Relaxed point defects in Sn3F8 (P21/c)

Each is one defect in a periodic cell, named by the atoms that it adds and removes. Nearby atoms may have rearranged, and its site needn't be the most stable one. Unless it was free, the lattice is the bulk crystal's, which may come from another functional.

One interstitial Fe atom (F64FeSn24, charge +1, atomic moments summing to 3.2 μB), loosely relaxed in r2SCAN+rVV10:
89
Lattice="0 -10.556 0 10.0887 -5.278 -0.0044 0.026 0 12.3912" pbc="T T T"
Sn 5.076 -10.526 -0.002
F 8.49 -14.853 0.529
F 9.22 -12.245 0.62
F 3.447 -9.557 0.605
F 8.309 -9.545 0.56
F 9.145 -7.044 0.581
F 4.28 -6.839 0.585
F 3.563 -4.311 0.601
F 4.237 -12.212 0.667
Fe 2.538 -6.072 1.33
F 0.759 -10.655 1.731
F 0.754 -5.028 1.684
F 5.965 -5.012 1.748
F 5.862 -10.31 1.803
Sn 7.628 -12.986 2.089
Sn 7.558 -7.646 2.1
Sn 2.639 -2.325 2.121
Sn 2.255 -8.514 2.4
F 9.269 -13.847 3.103
F 8.436 -11.193 3.051
F 3.385 -11.091 3.076
F 9.186 -8.539 3.108
F 8.386 -5.885 3.084
F 3.341 -5.65 3.079
F 4.212 -8.523 3.216
F 4.307 -3.115 3.162
Sn 5.02 -4.952 4.13
Sn 10.01 -15.653 4.169
Sn 5.049 -10.297 4.178
Sn 9.99 -10.299 4.171
F 6.788 -13.016 4.386
F 6.728 -7.741 4.402
F 1.747 -2.404 4.382
F 1.73 -7.584 4.508
F 3.392 -9.588 5.546
F 8.39 -9.608 5.54
F 3.415 -4.292 5.538
F 8.449 -14.866 5.559
F 4.142 -12.159 5.647
F 9.187 -12.154 5.613
F 9.156 -6.922 5.606
F 4.189 -6.882 5.691
Sn 7.597 -13.174 6.19
Sn 7.552 -7.909 6.196
Sn 2.544 -2.62 6.192
Sn 2.604 -7.896 6.253
F 0.952 -3.656 6.715
F 6.003 -3.633 6.747
F 6.743 -11.493 6.832
F 0.991 -8.883 6.808
F 5.96 -8.928 6.753
F 6.759 -6.201 6.843
F 1.689 -0.932 6.815
F 1.805 -6.198 6.942
F 8.437 -13.362 7.976
F 8.397 -8.113 7.976
F 3.338 -2.821 8.001
F 3.399 -8.151 8.056
Sn 0.12 -5.553 8.223
Sn 0.072 -0.244 8.217
Sn 5.108 -10.82 8.252
Sn 5.142 -5.474 8.251
F 5.935 -12.581 9.231
F 5.924 -7.273 9.233
F 0.848 -2.046 9.191
F 1.705 -9.993 9.321
F 6.709 -9.945 9.297
F 0.877 -7.321 9.308
F 6.766 -4.634 9.321
F 1.669 -4.683 9.357
Sn 7.589 -13.393 10.257
Sn 2.496 -8.257 10.301
Sn 7.515 -8.171 10.267
Sn 2.444 -2.867 10.294
F 9.188 -10.797 10.512
F 9.264 -5.492 10.505
F 4.235 -10.746 10.617
F 4.319 -5.391 10.58
F 5.856 -8.818 11.691
F 6.807 -6.265 11.74
F 0.745 -3.611 11.684
F 5.969 -3.479 11.71
F 1.569 -1.081 11.74
F 6.707 -11.503 11.805
F 0.882 -8.953 11.788
F 1.538 -6.225 11.955
Sn 9.898 -10.513 12.315
Sn 10.045 -5.378 12.314
Sn 5.26 -5.218 12.313

One interstitial Fe atom (F64FeSn24, charge +3, atomic moments summing to 4.9 μB), loosely relaxed in r2SCAN+rVV10:
89
Lattice="0 -10.556 0 10.0887 -5.278 -0.0044 0.026 0 12.3912" pbc="T T T"
F 8.517 -14.807 0.536
F 3.509 -9.605 0.547
F 8.405 -9.463 0.566
F 4.189 -6.834 0.614
F 3.495 -4.423 0.619
F 4.274 -12.227 0.749
F 9.32 -12.196 0.765
F 9.417 -6.851 0.928
Fe 2.554 -5.995 1.372
F 0.96 -10.055 1.703
F 0.885 -5.003 1.695
F 5.884 -10.331 1.813
F 5.872 -5.031 1.777
Sn 7.619 -12.965 2.132
Sn 7.614 -7.613 2.129
Sn 2.546 -2.168 2.128
Sn 2.601 -8.676 2.236
F 3.133 -10.632 3.004
F 8.327 -11.149 3.128
F 3.159 -5.682 3.096
F 4.146 -3.102 3.14
F 9.212 -13.824 3.209
F 4.404 -8.475 3.201
F 9.198 -8.536 3.191
F 8.22 -5.838 3.227
Sn 9.928 -10.328 4.243
F 1.792 -8.063 4.239
Sn 4.966 -4.872 4.192
Sn 9.883 -15.656 4.277
Sn 5.184 -10.245 4.323
F 1.728 -2.334 4.341
F 6.701 -13.124 4.389
F 6.736 -7.91 4.388
F 4.111 -12.151 5.539
F 4.06 -6.873 5.495
F 3.358 -4.271 5.542
F 9.107 -12.196 5.585
F 3.493 -9.611 5.59
F 9.125 -6.921 5.643
F 8.391 -14.915 5.666
F 8.409 -9.638 5.655
Sn 2.542 -7.937 6.132
Sn 7.523 -13.194 6.204
Sn 7.529 -7.925 6.218
Sn 2.513 -2.572 6.161
F 5.923 -8.978 6.68
F 0.941 -8.923 6.684
F 1.632 -6.246 6.652
F 5.931 -3.675 6.733
F 0.938 -3.631 6.684
F 6.627 -11.513 6.764
F 6.629 -6.244 6.763
F 1.636 -0.902 6.784
F 3.353 -8.055 7.944
F 8.38 -13.32 7.986
F 8.351 -8.057 8.011
F 3.333 -2.739 7.965
Sn 0.137 -5.533 8.186
Sn 5.081 -10.856 8.319
Sn 5.107 -5.508 8.272
Sn 0.055 -0.266 8.256
F 5.947 -12.619 9.23
F 0.942 -7.319 9.188
F 5.911 -7.308 9.247
F 0.849 -2.071 9.192
F 1.766 -10.028 9.254
F 6.737 -9.985 9.288
F 1.759 -4.704 9.279
F 6.755 -4.692 9.331
Sn 7.616 -13.442 10.23
Sn 2.55 -8.265 10.164
Sn 2.487 -2.884 10.227
Sn 7.529 -8.207 10.259
F 9.274 -10.888 10.522
F 9.291 -5.594 10.573
F 4.318 -5.443 10.627
F 4.306 -10.871 10.653
F 0.866 -8.878 11.617
F 5.869 -8.87 11.703
F 0.827 -3.65 11.688
F 5.944 -3.48 11.727
F 6.851 -11.546 11.83
F 6.845 -6.323 11.832
F 1.633 -1.009 11.894
F 1.612 -6.26 12.065
Sn 10.109 -15.817 12.331
Sn 9.927 -10.516 12.316
Sn 5.305 -5.236 12.309
Sn 5.217 -10.617 12.384
